Relaxed structures: F-43m LiZnN(110) on Cc BiScO3(010)

6 cells of LiZnN(110) on 1 of BiScO3(010), with [1-10] along [100]; the film is strained by −1.7% and −4.5% in the plane and +2.2% along its normal. The learned potential PET-MAD placed the film on the substrate, for up to three pairs of terminations. DFT then relaxed up to 6 Å on each side of the interface, with the rest of the substrate held and the rest of the film rigid, and the same atoms of each slab alone.

The interface (28 Bi, 78 Li, 78 N, 84 O, 28 Sc and 78 Zn atoms), relaxed in r2SCAN+rVV10:
374
Lattice="9.8554 0 0 3.1643 9.5394 0 0 0 56" pbc="T T F"
O 7.744 7.409 6.522
O 2.59 7.514 6.572
O 6.696 0.191 6.857
O 5.26 9.184 6.886
O 3.398 2.335 7.318
Bi 4.428 7.354 7.41
Bi 7.872 9.281 7.37
O 6.529 4.521 7.57
Sc 11.245 8.618 7.71
Sc 7.896 6.057 7.897
Sc 1.803 1.287 7.969
Sc 4.739 3.571 8.037
Bi 7.828 2.641 8.113
O 9.546 0.689 8.211
Bi 11.278 4.926 8.234
O 10.018 6.947 8.308
O 9.033 4.473 8.713
O 3.651 4.884 9.048
O 5.853 2.31 9.113
O 1.302 2.957 9.229
O 3.156 7.679 9.302
O 7.553 7.339 9.463
O 2.153 0.262 9.681
O 10.587 9.199 9.728
Bi 9.796 0.09 10.272
O 8.321 2.323 10.276
O 11.109 5.437 10.355
Bi 9.661 7.333 10.42
Sc 9.81 3.663 10.684
Sc 3.261 6.061 10.721
Sc 6.537 1.275 10.776
Sc 6.406 8.463 10.807
Bi 3.117 2.504 11.052
Bi 6.526 4.78 11.149
O 4.633 0.48 11.163
O 5.16 6.797 11.199
O 1.119 2.531 11.989
O 6.078 2.873 12.032
O 3.684 4.45 11.977
O 8.568 4.82 11.955
O 6.986 0.05 12.443
O 2.702 7.301 12.409
O 7.661 7.643 12.365
O 5.266 9.22 12.42
O 3.53 2.054 13.247
O 6.171 5.288 13.25
Bi 4.948 0.025 13.296
Bi 4.718 7.301 13.313
Sc 4.845 3.665 13.618
Sc 8.108 6.053 13.638
Sc 1.598 1.283 13.655
Sc 11.355 8.434 13.676
O 9.517 0.518 14.044
Bi 8.063 2.531 13.981
Bi 1.602 4.795 13.997
O 10.04 6.824 14.046
O 6.047 2.531 14.884
O 1.151 2.873 14.928
O 8.611 4.45 14.873
O 3.641 4.82 14.851
O 2.059 0.05 15.338
O 7.629 7.301 15.305
O 2.733 7.643 15.261
O 10.193 9.22 15.316
O 8.457 2.054 16.142
O 11.099 5.288 16.145
Bi 0.02 0.025 16.192
Bi 9.646 7.301 16.208
Sc 9.773 3.665 16.513
Sc 3.18 6.053 16.534
Sc 6.526 1.283 16.551
Sc 6.427 8.434 16.571
O 4.589 0.518 16.939
Bi 3.136 2.531 16.876
Bi 6.53 4.795 16.893
O 5.112 6.824 16.942
O 8.568 4.82 17.746
O 1.119 2.531 17.78
O 6.078 2.873 17.824
O 3.684 4.45 17.768
O 6.986 0.05 18.234
O 2.702 7.301 18.2
O 7.661 7.643 18.156
O 5.266 9.22 18.212
O 3.53 2.054 19.038
O 6.171 5.288 19.041
Bi 4.948 0.025 19.087
Bi 4.718 7.301 19.104
Sc 1.598 1.283 19.446
Sc 4.845 3.665 19.409
Sc 8.108 6.053 19.429
Sc 11.355 8.434 19.467
O 9.517 0.518 19.835
Bi 8.063 2.531 19.772
Bi 1.602 4.795 19.788
O 10.04 6.824 19.838
O 3.641 4.82 20.642
O 6.047 2.531 20.675
O 1.151 2.873 20.719
O 8.611 4.45 20.664
O 2.084 0.038 21.128
O 2.678 7.635 21.09
O 10.165 9.234 21.052
O 7.612 7.231 21.202
O 8.447 2.099 21.914
O 11.06 5.297 21.9
Bi 0.023 0.047 21.996
Bi 9.689 7.304 21.954
Sc 6.564 1.287 22.335
Sc 9.762 3.681 22.321
Sc 3.162 5.993 22.309
Sc 6.375 8.443 22.404
Bi 6.565 4.801 22.637
O 5.078 6.813 22.663
O 4.745 0.259 22.809
Bi 3.052 2.406 22.756
O 1.078 2.419 23.491
O 8.553 5.003 23.493
O 5.998 2.823 23.599
O 3.554 4.349 23.55
O 4.958 9.259 23.884
O 7.311 0.183 23.978
O 2.592 7.084 23.996
O 7.104 7.811 24.498
O 6.112 5.362 24.704
Bi 4.761 7.301 24.825
Bi 5.093 0.051 24.941
O 3.483 1.757 24.945
Sc 11.374 8.339 25.044
Sc 4.864 3.707 25.105
Sc 1.506 1.116 25.449
Sc 8.06 6.111 25.366
Bi 11.283 4.79 25.607
O 9.64 7.469 25.562
Bi 8.151 2.542 25.725
O 10.565 2.791 26.028
O 3.145 8.996 26.072
O 8.885 4.486 26.194
O 3.306 4.057 26.35
O 6.327 3.456 26.471
Li 3.383 2.363 27.151
Li 9.68 7.274 27.418
Li 3.247 7.312 27.492
N 11.338 5.957 27.704
N 8.173 1.46 27.784
Li 10.099 2.567 27.77
Zn 6.383 4.988 27.803
N 7.957 6.277 27.849
Zn 9.782 0.206 27.917
N 1.689 1.176 27.857
Li 6.303 2.547 27.943
Li 6.335 7.324 27.873
N 4.898 1.248 28.033
Zn 9.522 5.04 28.046
N 4.808 6.184 27.999
Zn 6.572 0.289 28.091
Zn 3.28 4.974 28.077
Zn 3.302 0.245 28.222
Zn 1.717 2.464 29.549
Zn 8.088 7.335 29.544
Zn 11.358 7.264 29.48
Zn 4.763 2.524 29.65
Zn 8.138 2.583 29.557
N 9.786 3.715 29.581
Li 11.375 4.848 29.629
Zn 4.737 7.283 29.643
N 3.091 8.514 29.604
N 9.755 8.514 29.608
Li 1.539 0.088 29.688
N 6.454 3.72 29.661
N 3.202 3.766 29.73
Li 4.893 4.927 29.716
Li 7.944 4.974 29.701
N 6.413 8.496 29.736
Li 4.94 0.13 29.793
Li 8.215 0.122 29.765
Li 9.809 2.545 31.319
N 11.361 6.13 31.346
Li 9.734 7.308 31.34
Zn 3.223 0.146 31.432
Zn 9.813 0.156 31.441
N 4.874 1.345 31.438
N 1.583 1.357 31.382
N 8.165 1.365 31.376
Li 6.498 2.545 31.352
Li 3.202 2.559 31.435
Zn 3.163 4.936 31.414
Zn 6.445 4.913 31.449
Zn 9.733 4.915 31.38
N 4.798 6.134 31.436
N 8.093 6.125 31.386
Li 3.106 7.317 31.364
Li 6.446 7.301 31.365
Zn 6.542 0.167 31.461
Li 1.595 0.146 33.15
Li 4.88 0.146 33.15
Li 8.165 0.146 33.15
Zn 1.562 2.522 33.149
Zn 4.847 2.522 33.149
Zn 8.132 2.522 33.149
N 3.193 3.737 33.149
N 6.479 3.737 33.149
N 9.764 3.737 33.149
Li 4.82 4.916 33.15
Li 8.105 4.916 33.15
Li 11.39 4.916 33.15
Zn 4.786 7.292 33.149
Zn 8.071 7.292 33.149
Zn 11.357 7.292 33.149
N 3.133 8.507 33.149
N 6.418 8.507 33.149
N 9.703 8.507 33.149
Zn 3.234 0.137 34.906
Zn 6.519 0.137 34.906
Zn 9.805 0.137 34.906
N 1.581 1.353 34.906
N 4.866 1.353 34.906
N 8.151 1.353 34.906
Li 3.207 2.531 34.906
Li 6.492 2.531 34.906
Li 9.778 2.531 34.906
Zn 3.174 4.907 34.906
Zn 6.459 4.907 34.906
Zn 9.744 4.907 34.906
N 4.806 6.122 34.906
N 8.091 6.122 34.906
N 11.376 6.122 34.906
Li 3.147 7.301 34.906
Li 6.432 7.301 34.906
Li 9.717 7.301 34.906
Li 1.595 0.146 36.662
Li 4.88 0.146 36.662
Li 8.165 0.146 36.662
Zn 1.562 2.522 36.662
Zn 4.847 2.522 36.662
Zn 8.132 2.522 36.662
N 3.193 3.737 36.662
N 6.479 3.737 36.662
N 9.764 3.737 36.662
Li 4.82 4.916 36.662
Li 8.105 4.916 36.662
Li 11.39 4.916 36.662
Zn 4.786 7.292 36.662
Zn 8.071 7.292 36.662
Zn 11.357 7.292 36.662
N 3.133 8.507 36.662
N 6.418 8.507 36.662
N 9.703 8.507 36.662
Zn 3.234 0.137 38.418
Zn 6.519 0.137 38.418
Zn 9.805 0.137 38.418
N 1.581 1.353 38.418
N 4.866 1.353 38.418
N 8.151 1.353 38.418
Li 3.207 2.531 38.419
Li 6.492 2.531 38.419
Li 9.778 2.531 38.419
Zn 3.174 4.907 38.418
Zn 6.459 4.907 38.418
Zn 9.744 4.907 38.418
N 4.806 6.122 38.418
N 8.091 6.122 38.418
N 11.376 6.122 38.418
Li 3.147 7.301 38.419
Li 6.432 7.301 38.419
Li 9.717 7.301 38.419
Li 1.595 0.146 40.175
Li 4.88 0.146 40.175
Li 8.165 0.146 40.175
Zn 1.562 2.522 40.175
Zn 4.847 2.522 40.175
Zn 8.132 2.522 40.175
N 3.193 3.737 40.175
N 6.479 3.737 40.175
N 9.764 3.737 40.175
Li 4.82 4.916 40.175
Li 8.105 4.916 40.175
Li 11.39 4.916 40.175
Zn 4.786 7.292 40.175
Zn 8.071 7.292 40.175
Zn 11.357 7.292 40.175
N 3.133 8.507 40.175
N 6.418 8.507 40.175
N 9.703 8.507 40.175
Zn 3.234 0.137 41.931
Zn 6.519 0.137 41.931
Zn 9.805 0.137 41.931
N 1.581 1.353 41.931
N 4.866 1.353 41.931
N 8.151 1.353 41.931
Li 3.207 2.531 41.931
Li 6.492 2.531 41.931
Li 9.778 2.531 41.931
Zn 3.174 4.907 41.931
Zn 6.459 4.907 41.931
Zn 9.744 4.907 41.931
N 4.806 6.122 41.931
N 8.091 6.122 41.931
N 11.376 6.122 41.931
Li 3.147 7.301 41.931
Li 6.432 7.301 41.931
Li 9.717 7.301 41.931
Li 1.595 0.146 43.688
Li 4.88 0.146 43.688
Li 8.165 0.146 43.688
Zn 1.562 2.522 43.687
Zn 4.847 2.522 43.687
Zn 8.132 2.522 43.687
N 3.193 3.737 43.687
N 6.479 3.737 43.687
N 9.764 3.737 43.687
Li 4.82 4.916 43.688
Li 8.105 4.916 43.688
Li 11.39 4.916 43.688
Zn 4.786 7.292 43.687
Zn 8.071 7.292 43.687
Zn 11.357 7.292 43.687
N 3.133 8.507 43.687
N 6.418 8.507 43.687
N 9.703 8.507 43.687
Zn 3.233 0.167 45.382
Zn 6.518 0.167 45.382
Zn 9.803 0.167 45.382
N 1.581 1.361 45.427
N 4.866 1.361 45.427
N 8.152 1.361 45.427
Zn 3.173 4.936 45.382
Zn 6.458 4.936 45.382
Zn 9.743 4.936 45.382
N 4.806 6.13 45.427
N 8.091 6.13 45.427
N 11.376 6.13 45.427
Li 3.209 2.552 45.489
Li 6.494 2.552 45.489
Li 9.779 2.552 45.489
Li 3.149 7.322 45.489
Li 6.434 7.322 45.489
Li 9.719 7.322 45.489
Li 1.595 0.122 47.049
Li 4.88 0.122 47.049
Li 8.165 0.122 47.049
Li 4.819 4.892 47.049
Li 8.104 4.892 47.049
Li 11.39 4.892 47.049
N 3.193 3.737 47.17
N 6.478 3.737 47.17
N 9.763 3.737 47.17
N 3.132 8.507 47.17
N 6.417 8.507 47.17
N 9.703 8.507 47.17
Zn 1.562 2.519 47.331
Zn 4.848 2.519 47.331
Zn 8.133 2.519 47.331
Zn 4.787 7.289 47.331
Zn 8.072 7.289 47.331
Zn 11.357 7.289 47.331
Zn 3.232 0.27 48.692
Zn 6.517 0.27 48.692
Zn 9.802 0.27 48.692
Zn 3.172 5.04 48.692
Zn 6.457 5.04 48.692
Zn 9.742 5.04 48.692
N 1.587 1.306 48.939
N 4.872 1.306 48.939
N 8.158 1.306 48.939
N 4.812 6.076 48.939
N 8.097 6.076 48.939
N 11.382 6.076 48.939
Li 3.228 2.38 49.495
Li 6.513 2.38 49.495
Li 9.798 2.38 49.495
Li 3.167 7.15 49.495
Li 6.453 7.15 49.495
Li 9.738 7.15 49.495

The strained slab of F-43m LiZnN(110) alone (78 Li, 78 N and 78 Zn atoms), relaxed in r2SCAN+rVV10:
234
Lattice="9.8554 0 0 3.1643 9.5394 0 0 0 35.84" pbc="T T F"
Li 3.226 2.406 6.831
Li 6.512 2.404 6.827
Li 9.798 2.406 6.832
Li 3.167 7.174 6.83
Li 6.453 7.176 6.832
Li 9.737 7.177 6.836
N 1.588 1.322 7.379
N 4.874 1.322 7.378
N 8.159 1.322 7.378
N 4.813 6.092 7.378
N 8.098 6.092 7.379
N 11.384 6.092 7.379
Zn 3.233 0.285 7.638
Zn 6.519 0.285 7.638
Zn 9.804 0.284 7.638
Zn 3.173 5.054 7.638
Zn 6.458 5.054 7.638
Zn 9.743 5.054 7.637
Zn 1.563 2.537 8.997
Zn 4.849 2.537 8.996
Zn 8.133 2.537 8.996
Zn 4.787 7.307 8.996
Zn 8.073 7.306 8.997
Zn 11.359 7.306 8.997
N 3.195 3.746 9.158
N 6.48 3.746 9.158
N 9.765 3.746 9.157
N 3.135 8.516 9.158
N 6.42 8.515 9.157
N 9.705 8.515 9.157
Li 1.597 0.131 9.281
Li 4.882 0.131 9.281
Li 8.168 0.131 9.281
Li 4.822 4.901 9.281
Li 8.107 4.901 9.281
Li 11.392 4.901 9.281
Li 3.212 2.553 10.838
Li 6.497 2.553 10.838
Li 9.782 2.553 10.838
Li 3.152 7.323 10.838
Li 6.436 7.323 10.838
Li 9.722 7.323 10.838
N 1.584 1.365 10.906
N 4.869 1.365 10.906
N 8.154 1.365 10.906
N 4.809 6.135 10.906
N 8.094 6.135 10.906
N 11.379 6.135 10.906
Zn 3.235 0.173 10.963
Zn 6.52 0.173 10.963
Zn 9.805 0.173 10.963
Zn 3.174 4.942 10.963
Zn 6.46 4.942 10.963
Zn 9.745 4.942 10.962
Li 1.597 0.15 12.653
Li 4.882 0.15 12.653
Li 8.167 0.15 12.653
Zn 1.564 2.525 12.653
Zn 4.849 2.525 12.653
Zn 8.134 2.525 12.653
N 3.196 3.741 12.653
N 6.481 3.741 12.653
N 9.766 3.741 12.653
Li 4.822 4.919 12.653
Li 8.107 4.919 12.653
Li 11.392 4.919 12.653
Zn 4.788 7.295 12.653
Zn 8.073 7.295 12.653
Zn 11.359 7.295 12.653
N 3.135 8.511 12.653
N 6.42 8.511 12.653
N 9.705 8.511 12.653
Zn 3.236 0.14 14.409
Zn 6.521 0.14 14.409
Zn 9.807 0.14 14.409
N 1.583 1.356 14.409
N 4.868 1.356 14.409
N 8.153 1.356 14.409
Li 3.209 2.534 14.409
Li 6.494 2.534 14.409
Li 9.78 2.534 14.409
Zn 3.176 4.91 14.409
Zn 6.461 4.91 14.409
Zn 9.746 4.91 14.409
N 4.808 6.126 14.409
N 8.093 6.126 14.409
N 11.378 6.126 14.409
Li 3.149 7.304 14.409
Li 6.434 7.304 14.409
Li 9.719 7.304 14.409
Li 1.597 0.15 16.166
Li 4.882 0.15 16.166
Li 8.167 0.15 16.166
Zn 1.564 2.525 16.165
Zn 4.849 2.525 16.165
Zn 8.134 2.525 16.165
N 3.196 3.741 16.166
N 6.481 3.741 16.166
N 9.766 3.741 16.166
Li 4.822 4.919 16.166
Li 8.107 4.919 16.166
Li 11.392 4.919 16.166
Zn 4.788 7.295 16.165
Zn 8.073 7.295 16.165
Zn 11.359 7.295 16.165
N 3.135 8.511 16.166
N 6.42 8.511 16.166
N 9.705 8.511 16.166
Zn 3.236 0.14 17.922
Zn 6.521 0.14 17.922
Zn 9.807 0.14 17.922
N 1.583 1.356 17.922
N 4.868 1.356 17.922
N 8.153 1.356 17.922
Li 3.209 2.534 17.922
Li 6.494 2.534 17.922
Li 9.78 2.534 17.922
Zn 3.176 4.91 17.922
Zn 6.461 4.91 17.922
Zn 9.746 4.91 17.922
N 4.808 6.126 17.922
N 8.093 6.126 17.922
N 11.378 6.126 17.922
Li 3.149 7.304 17.922
Li 6.434 7.304 17.922
Li 9.719 7.304 17.922
Li 1.597 0.15 19.678
Li 4.882 0.15 19.678
Li 8.167 0.15 19.678
Zn 1.564 2.525 19.678
Zn 4.849 2.525 19.678
Zn 8.134 2.525 19.678
N 3.196 3.741 19.678
N 6.481 3.741 19.678
N 9.766 3.741 19.678
Li 4.822 4.919 19.678
Li 8.107 4.919 19.678
Li 11.392 4.919 19.678
Zn 4.788 7.295 19.678
Zn 8.073 7.295 19.678
Zn 11.359 7.295 19.678
N 3.135 8.511 19.678
N 6.42 8.511 19.678
N 9.705 8.511 19.678
Zn 3.236 0.14 21.434
Zn 6.521 0.14 21.434
Zn 9.807 0.14 21.434
N 1.583 1.356 21.435
N 4.868 1.356 21.435
N 8.153 1.356 21.435
Li 3.209 2.534 21.435
Li 6.494 2.534 21.435
Li 9.78 2.534 21.435
Zn 3.176 4.91 21.434
Zn 6.461 4.91 21.434
Zn 9.746 4.91 21.434
N 4.808 6.126 21.435
N 8.093 6.126 21.435
N 11.378 6.126 21.435
Li 3.149 7.304 21.435
Li 6.434 7.304 21.435
Li 9.719 7.304 21.435
Li 1.597 0.15 23.191
Li 4.882 0.15 23.191
Li 8.167 0.15 23.191
Zn 1.564 2.525 23.191
Zn 4.849 2.525 23.191
Zn 8.134 2.525 23.191
N 3.196 3.741 23.191
N 6.481 3.741 23.191
N 9.766 3.741 23.191
Li 4.822 4.919 23.191
Li 8.107 4.919 23.191
Li 11.392 4.919 23.191
Zn 4.788 7.295 23.191
Zn 8.073 7.295 23.191
Zn 11.359 7.295 23.191
N 3.135 8.511 23.191
N 6.42 8.511 23.191
N 9.705 8.511 23.191
Zn 3.235 0.17 24.885
Zn 6.52 0.17 24.885
Zn 9.805 0.17 24.885
N 1.583 1.364 24.93
N 4.868 1.364 24.93
N 8.154 1.364 24.93
Zn 3.175 4.94 24.885
Zn 6.46 4.94 24.885
Zn 9.745 4.94 24.885
N 4.808 6.134 24.93
N 8.093 6.134 24.93
N 11.378 6.134 24.93
Li 3.211 2.556 24.992
Li 6.496 2.556 24.992
Li 9.781 2.556 24.992
Li 3.151 7.325 24.992
Li 6.436 7.325 24.992
Li 9.721 7.325 24.992
Li 1.597 0.126 26.553
Li 4.882 0.126 26.553
Li 8.167 0.126 26.553
Li 4.822 4.895 26.553
Li 8.107 4.895 26.553
Li 11.392 4.895 26.553
N 3.195 3.74 26.673
N 6.48 3.74 26.673
N 9.765 3.74 26.673
N 3.134 8.51 26.673
N 6.42 8.51 26.673
N 9.705 8.51 26.673
Zn 1.565 2.523 26.835
Zn 4.85 2.523 26.835
Zn 8.135 2.523 26.835
Zn 4.789 7.293 26.835
Zn 8.075 7.293 26.835
Zn 11.36 7.293 26.835
Zn 3.234 0.273 28.195
Zn 6.519 0.273 28.195
Zn 9.804 0.273 28.195
Zn 3.174 5.043 28.195
Zn 6.459 5.043 28.195
Zn 9.744 5.043 28.195
N 1.589 1.31 28.443
N 4.875 1.31 28.443
N 8.16 1.31 28.443
N 4.814 6.08 28.443
N 8.099 6.08 28.443
N 11.384 6.08 28.443
Li 3.23 2.384 28.998
Li 6.515 2.384 28.998
Li 9.8 2.384 28.998
Li 3.169 7.153 28.998
Li 6.455 7.153 28.998
Li 9.74 7.153 28.998
